Relaxed structures from a DFT study of NiCp2 adsorbed on bare cubic TaN(100), distorted

They can include metastable forms and reference structures, such as a clean host or a free molecule. Learned potentials proposed many of the starting structures, and made any amorphous part.

A slab (10 C, 10 H, 48 N, 1 Ni and 48 Ta atoms, net moment 1.4 μB), relaxed in r2SCAN+rVV10 with the first 32 atoms held:
117
Lattice="12.4087 0 0 0 12.4087 0 0 0 26" pbc="T T F"
N 0 0 5
N 3.102 0 5
N 6.204 0 5
N 9.306 0 5
Ta 1.551 1.551 5
Ta 4.653 1.551 5
Ta 7.755 1.551 5
Ta 10.858 1.551 5
N 0 3.102 5
N 3.102 3.102 5
N 6.204 3.102 5
N 9.306 3.102 5
Ta 1.551 4.653 5
Ta 4.653 4.653 5
Ta 7.755 4.653 5
Ta 10.858 4.653 5
N 0 6.204 5
N 3.102 6.204 5
N 6.204 6.204 5
N 9.306 6.204 5
Ta 1.551 7.755 5
Ta 4.653 7.755 5
Ta 7.755 7.755 5
Ta 10.858 7.755 5
N 0 9.306 5
N 3.102 9.306 5
N 6.204 9.306 5
N 9.306 9.306 5
Ta 1.551 10.858 5
Ta 4.653 10.858 5
Ta 7.755 10.858 5
Ta 10.858 10.858 5
Ta 2.915 0.006 7.133
Ta 9.125 0.006 7.121
N 4.621 1.373 7.142
N 10.836 1.379 7.142
N 1.542 1.746 7.124
N 7.749 1.738 7.132
Ta 3.266 3.093 7.131
Ta 9.466 3.099 7.131
N 1.557 4.482 7.104
N 7.756 4.478 7.123
N 4.623 4.838 7.085
N 10.823 4.84 7.111
Ta 2.9 6.215 7.095
Ta 9.101 6.214 7.079
N 4.624 7.587 7.104
N 10.826 7.584 7.132
N 1.557 7.944 7.119
N 7.758 7.948 7.139
Ta 3.263 9.329 7.133
Ta 9.466 9.323 7.13
N 4.624 11.048 7.119
N 10.838 11.045 7.122
Ta 0.104 0.005 7.232
Ta 6.298 0.004 7.241
Ta 6.072 3.112 7.25
Ta 6.077 9.306 7.25
N 1.543 10.679 7.151
N 7.75 10.687 7.155
Ta 12.277 3.129 7.264
Ta 0.118 6.211 7.281
Ta 6.343 6.213 7.26
Ta 12.281 9.293 7.265
Ta 1.466 1.486 9.225
Ta 4.747 1.501 9.234
Ta 7.655 1.464 9.232
Ta 10.956 1.531 9.23
Ta 4.705 4.526 9.174
Ta 10.875 4.539 9.232
N 3.099 6.207 9.228
N 9.288 6.208 9.212
Ta 4.696 7.866 9.184
Ta 10.867 7.864 9.243
Ta 1.469 10.904 9.24
Ta 4.745 10.89 9.22
Ta 7.658 10.931 9.245
Ta 10.957 10.867 9.219
Ta 1.434 4.752 9.307
Ta 7.661 4.797 9.338
Ta 1.427 7.649 9.309
Ta 7.651 7.611 9.339
N 9.305 -0.001 9.405
N 3.105 3.079 9.371
N 9.302 3.068 9.352
N 3.104 9.326 9.386
N 9.303 9.342 9.361
N 3.09 12.406 9.432
N 5.968 6.198 9.482
N 0.044 3.075 9.634
N 6.248 3.081 9.616
N 12.277 6.201 9.64
N 0.04 9.327 9.648
N 6.245 9.321 9.626
N 6.174 12.402 9.804
N 12.389 12.405 9.758
Ni 11.214 6.195 11.212
H 2.808 4.828 11.567
H 2.797 7.508 11.576
C 1.919 5.437 11.706
H 6.333 6.287 11.7
C 7.411 6.261 11.701
C 1.918 6.888 11.73
C 8.192 5.069 11.786
C 8.248 7.39 11.837
H 7.772 4.105 12.055
H 7.891 8.39 12.056
C 9.514 5.482 12.246
C 9.55 6.901 12.272
C 0.806 5.01 12.464
C 0.806 7.296 12.493
H 0.551 3.978 12.67
H 0.55 8.321 12.723
H 10.131 4.809 12.83
C 0.11 6.144 12.941
H 10.194 7.524 12.882
H 11.739 6.133 13.691

The free adsorbate (10 C, 10 H and 1 Ni atoms, net moment 2 μB), relaxed in r2SCAN+rVV10:
21
pbc="F F F"
Ni 0 0 -0.006
C -1.782 -0.762 0.963
C -1.775 0.656 1.049
C -1.803 1.177 -0.272
C -1.826 0.081 -1.176
C -1.813 -1.117 -0.413
H -1.748 -1.448 1.795
H -1.735 1.235 1.959
H -1.789 2.221 -0.543
H -1.835 0.147 -2.252
H -1.809 -2.121 -0.808
C 1.788 0.692 -1.015
C 1.783 -0.728 -0.999
C 1.801 -1.152 0.357
C 1.817 0.007 1.179
C 1.809 1.147 0.331
H 1.762 1.316 -1.895
H 1.753 -1.372 -1.864
H 1.786 -2.174 0.702
H 1.814 0.019 2.258
H 1.801 2.176 0.653

A slab (10 C, 10 H, 48 N, 1 Ni and 48 Ta atoms), relaxed in rev-vdW-DF2 with the first 32 atoms held:
117
Lattice="12.4534 0 0 0 12.4534 0 0 0 26.0936" pbc="T T F"
N 0 0 5.018
N 3.113 0 5.018
N 6.226 0 5.018
N 9.339 0 5.018
Ta 1.557 1.557 5.018
Ta 4.67 1.557 5.018
Ta 7.783 1.557 5.018
Ta 10.897 1.557 5.018
N 0 3.113 5.018
N 3.113 3.113 5.018
N 6.226 3.113 5.018
N 9.339 3.113 5.018
Ta 1.557 4.67 5.018
Ta 4.67 4.67 5.018
Ta 7.783 4.67 5.018
Ta 10.897 4.67 5.018
N 0 6.226 5.018
N 3.113 6.226 5.018
N 6.226 6.226 5.018
N 9.339 6.226 5.018
Ta 1.557 7.783 5.018
Ta 4.67 7.783 5.018
Ta 7.783 7.783 5.018
Ta 10.897 7.783 5.018
N 0 9.339 5.018
N 3.113 9.339 5.018
N 6.226 9.339 5.018
N 9.339 9.339 5.018
Ta 1.557 10.897 5.018
Ta 4.67 10.897 5.018
Ta 7.783 10.897 5.018
Ta 10.897 10.897 5.018
N 1.562 4.5 7.139
N 7.787 4.489 7.144
N 4.66 4.833 7.125
N 10.883 4.843 7.143
Ta 2.943 6.224 7.144
Ta 9.158 6.227 7.129
N 4.658 7.616 7.13
N 10.881 7.605 7.142
N 1.56 7.947 7.13
N 7.785 7.958 7.134
N 4.654 1.38 7.166
N 10.881 1.382 7.163
N 1.555 1.727 7.165
N 7.788 1.728 7.161
Ta 3.259 3.103 7.169
Ta 9.497 3.11 7.167
Ta 3.258 9.344 7.168
Ta 9.491 9.336 7.172
N 1.552 10.72 7.164
N 7.785 10.721 7.163
N 4.654 11.067 7.166
N 10.88 11.063 7.163
Ta 2.951 12.45 7.17
Ta 9.173 12.45 7.168
Ta 6.114 3.112 7.27
Ta 12.335 3.129 7.278
Ta 0.127 6.223 7.304
Ta 6.372 6.226 7.262
Ta 6.114 9.334 7.274
Ta 12.333 9.319 7.277
Ta 0.103 12.451 7.256
Ta 6.334 12.451 7.259
Ta 4.723 4.558 9.231
Ta 4.738 7.895 9.238
Ta 1.487 1.508 9.277
Ta 7.712 1.51 9.273
Ta 10.988 1.54 9.275
Ta 4.753 1.558 9.277
Ta 10.903 4.57 9.278
Ta 7.702 4.744 9.342
N 3.148 6.219 9.286
N 9.315 6.212 9.267
Ta 10.918 7.883 9.277
Ta 1.486 10.947 9.276
Ta 4.754 10.891 9.276
Ta 7.713 10.933 9.275
Ta 10.985 10.91 9.276
N 3.115 3.095 9.436
N 9.341 3.07 9.415
Ta 1.463 4.764 9.355
Ta 1.479 7.698 9.351
Ta 7.722 7.693 9.363
N 3.118 9.356 9.434
N 9.341 9.37 9.432
N 9.338 12.452 9.45
N 6.073 6.23 9.485
N 3.113 12.452 9.457
N 0.035 3.095 9.656
N 6.26 3.091 9.688
N 12.349 6.233 9.663
N 0.037 9.359 9.653
N 6.268 9.357 9.682
N 6.205 12.451 9.719
N 12.441 12.452 9.752
Ni 11.268 6.221 11.259
H 2.892 7.568 11.614
H 2.788 4.887 11.668
H 6.369 5.851 11.737
C 1.967 6.995 11.735
C 1.913 5.536 11.77
C 7.45 5.964 11.763
C 8.139 7.236 11.791
C 8.368 4.925 11.965
H 8.108 3.879 12.129
H 7.636 8.155 12.11
C 9.488 6.938 12.28
C 9.634 5.524 12.371
C 0.778 5.18 12.541
C 0.87 7.473 12.494
H 0.652 8.522 12.693
H 0.49 4.16 12.793
H 10.07 7.687 12.82
H 10.307 4.974 13.032
C 0.125 6.367 12.981
H 11.804 6.423 13.746

A slab (10 C, 10 H, 48 N, 1 Ni and 48 Ta atoms), relaxed in vdW-DF2 with the first 32 atoms held:
117
Lattice="12.7711 0 0 0 12.7711 0 0 0 26.7592" pbc="T T F"
N 0 0 5.146
N 3.193 0 5.146
N 6.385 0 5.146
N 9.578 0 5.146
Ta 1.596 1.596 5.146
Ta 4.789 1.596 5.146
Ta 7.981 1.596 5.146
Ta 11.175 1.596 5.146
N 0 3.193 5.146
N 3.193 3.193 5.146
N 6.385 3.193 5.146
N 9.578 3.193 5.146
Ta 1.596 4.789 5.146
Ta 4.789 4.789 5.146
Ta 7.981 4.789 5.146
Ta 11.175 4.789 5.146
N 0 6.385 5.146
N 3.193 6.385 5.146
N 6.385 6.385 5.146
N 9.578 6.385 5.146
Ta 1.596 7.981 5.146
Ta 4.789 7.981 5.146
Ta 7.981 7.981 5.146
Ta 11.175 7.981 5.146
N 0 9.578 5.146
N 3.193 9.578 5.146
N 6.385 9.578 5.146
N 9.578 9.578 5.146
Ta 1.596 11.175 5.146
Ta 4.789 11.175 5.146
Ta 7.981 11.175 5.146
Ta 11.175 11.175 5.146
N 11.121 1.395 7.329
N 4.734 1.518 7.35
N 1.646 1.691 7.344
N 8.052 1.801 7.335
Ta 3.228 3.366 7.339
N 8.016 4.612 7.302
N 1.463 4.69 7.315
N 11.126 4.955 7.323
Ta 3.137 6.227 7.347
Ta 9.326 6.398 7.344
N 11.113 7.78 7.312
N 4.744 7.905 7.343
N 8.027 8.198 7.316
Ta 3.254 9.727 7.33
N 8.035 11.018 7.339
N 11.133 11.34 7.334
Ta 3.135 12.636 7.333
Ta 6.583 0.041 7.406
Ta 9.342 0.02 7.383
Ta 9.821 3.184 7.384
Ta 12.584 3.174 7.393
N 4.902 4.923 7.372
Ta 6.573 6.416 7.428
N 1.64 8.061 7.351
Ta 12.583 9.537 7.399
Ta 9.825 9.564 7.385
N 1.493 11.026 7.384
N 4.892 11.336 7.374
Ta 6.369 3.212 7.528
Ta 6.346 9.597 7.516
Ta 0.045 12.761 7.518
Ta 0.024 6.367 7.55
Ta 1.46 1.433 9.533
Ta 11.331 1.459 9.55
Ta 4.931 1.746 9.537
N 9.535 6.402 9.497
Ta 4.912 8.157 9.528
N 3.17 0.004 9.605
Ta 7.824 1.768 9.572
N 3.231 3.197 9.582
N 9.599 3.209 9.589
Ta 4.974 4.634 9.577
Ta 11.348 4.908 9.614
N 3.173 6.414 9.568
Ta 1.445 7.832 9.551
Ta 11.291 7.844 9.634
Ta 7.839 8.069 9.577
N 3.207 9.601 9.601
N 9.578 9.585 9.591
Ta 4.929 11.048 9.569
Ta 7.827 11.043 9.565
Ta 1.462 11.306 9.57
Ta 11.328 11.281 9.555
N 9.592 12.764 9.581
N 0.039 3.182 9.748
Ta 7.914 4.78 9.654
N 6.273 6.412 9.73
N 6.364 0.022 9.773
Ta 1.508 4.923 9.755
N 0.028 9.563 9.789
N 6.385 3.181 10.317
N 6.372 9.601 10.309
N 12.762 12.764 10.294
N 0.001 6.439 10.418
Ni 11.526 6.341 11.856
H 2.593 3.922 12.021
C 1.86 4.719 12.144
H 6.751 7.192 12.084
C 8.187 5.448 12.163
H 7.492 4.63 12.337
C 7.758 6.848 12.251
H 3.211 6.51 12.466
C 2.289 6.004 12.713
H 0.082 3.461 12.761
C 0.614 4.398 12.848
C 9.487 5.409 12.808
C 8.78 7.61 12.803
H 8.746 8.673 13
H 9.973 4.497 13.126
C 9.868 6.731 13.172
C 1.326 6.458 13.593
C 0.277 5.462 13.679
H 10.609 7.004 13.914
H 1.345 7.393 14.134
H 12.237 5.468 14.394

A slab (48 N and 48 Ta atoms), relaxed in vdW-DF2 with the first 32 atoms held:
96
Lattice="12.7711 0 0 0 12.7711 0 0 0 26.7592" pbc="T T F"
N 0 0 5.146
N 3.193 0 5.146
N 6.385 0 5.146
N 9.578 0 5.146
Ta 1.596 1.596 5.146
Ta 4.789 1.596 5.146
Ta 7.981 1.596 5.146
Ta 11.175 1.596 5.146
N 0 3.193 5.146
N 3.193 3.193 5.146
N 6.385 3.193 5.146
N 9.578 3.193 5.146
Ta 1.596 4.789 5.146
Ta 4.789 4.789 5.146
Ta 7.981 4.789 5.146
Ta 11.175 4.789 5.146
N 0 6.385 5.146
N 3.193 6.385 5.146
N 6.385 6.385 5.146
N 9.578 6.385 5.146
Ta 1.596 7.981 5.146
Ta 4.789 7.981 5.146
Ta 7.981 7.981 5.146
Ta 11.175 7.981 5.146
N 0 9.578 5.146
N 3.193 9.578 5.146
N 6.385 9.578 5.146
N 9.578 9.578 5.146
Ta 1.596 11.175 5.146
Ta 4.789 11.175 5.146
Ta 7.981 11.175 5.146
Ta 11.175 11.175 5.146
N 11.114 1.389 7.323
N 8.047 1.803 7.324
Ta 3.263 3.328 7.333
N 8.035 4.621 7.33
N 11.126 4.959 7.331
Ta 3.127 6.252 7.335
N 11.114 7.777 7.324
N 8.044 8.19 7.323
Ta 3.269 9.703 7.331
N 8.034 11.007 7.331
N 11.125 11.343 7.329
Ta 3.12 12.646 7.333
Ta 6.57 0.032 7.406
Ta 9.338 0.014 7.378
N 4.737 1.502 7.354
N 1.65 1.7 7.354
Ta 9.822 3.18 7.377
Ta 12.588 3.162 7.407
N 1.502 4.633 7.385
N 4.886 4.947 7.387
Ta 6.571 6.417 7.408
Ta 9.338 6.4 7.379
N 4.74 7.88 7.355
N 1.651 8.078 7.354
Ta 12.59 9.547 7.407
Ta 9.821 9.565 7.377
N 1.511 11.011 7.386
N 4.877 11.34 7.389
Ta 6.339 3.208 7.511
Ta 0.049 6.373 7.511
Ta 6.336 9.595 7.509
Ta 0.052 12.757 7.509
Ta 1.455 1.44 9.543
Ta 11.328 1.468 9.547
Ta 7.832 1.728 9.548
Ta 4.933 1.756 9.542
Ta 1.455 7.824 9.545
Ta 11.328 7.852 9.548
Ta 4.934 8.14 9.543
Ta 7.834 8.11 9.546
Ta 11.321 11.276 9.549
N 3.162 -0.001 9.602
N 3.226 3.197 9.601
N 9.59 3.197 9.591
Ta 4.938 4.654 9.577
Ta 7.842 4.691 9.551
Ta 1.454 4.927 9.574
Ta 11.32 4.891 9.552
N 3.165 6.384 9.602
N 9.571 6.383 9.593
N 3.228 9.582 9.602
N 9.59 9.584 9.59
Ta 4.938 11.038 9.576
Ta 7.838 11.074 9.551
Ta 1.453 11.313 9.575
N 9.571 12.767 9.589
N 6.351 0.019 9.789
N 0.037 3.177 9.79
N 6.351 6.403 9.793
N 0.039 9.561 9.79
N 6.407 3.203 10.295
N 12.754 6.376 10.298
N 6.407 9.586 10.296
N 12.754 12.763 10.296
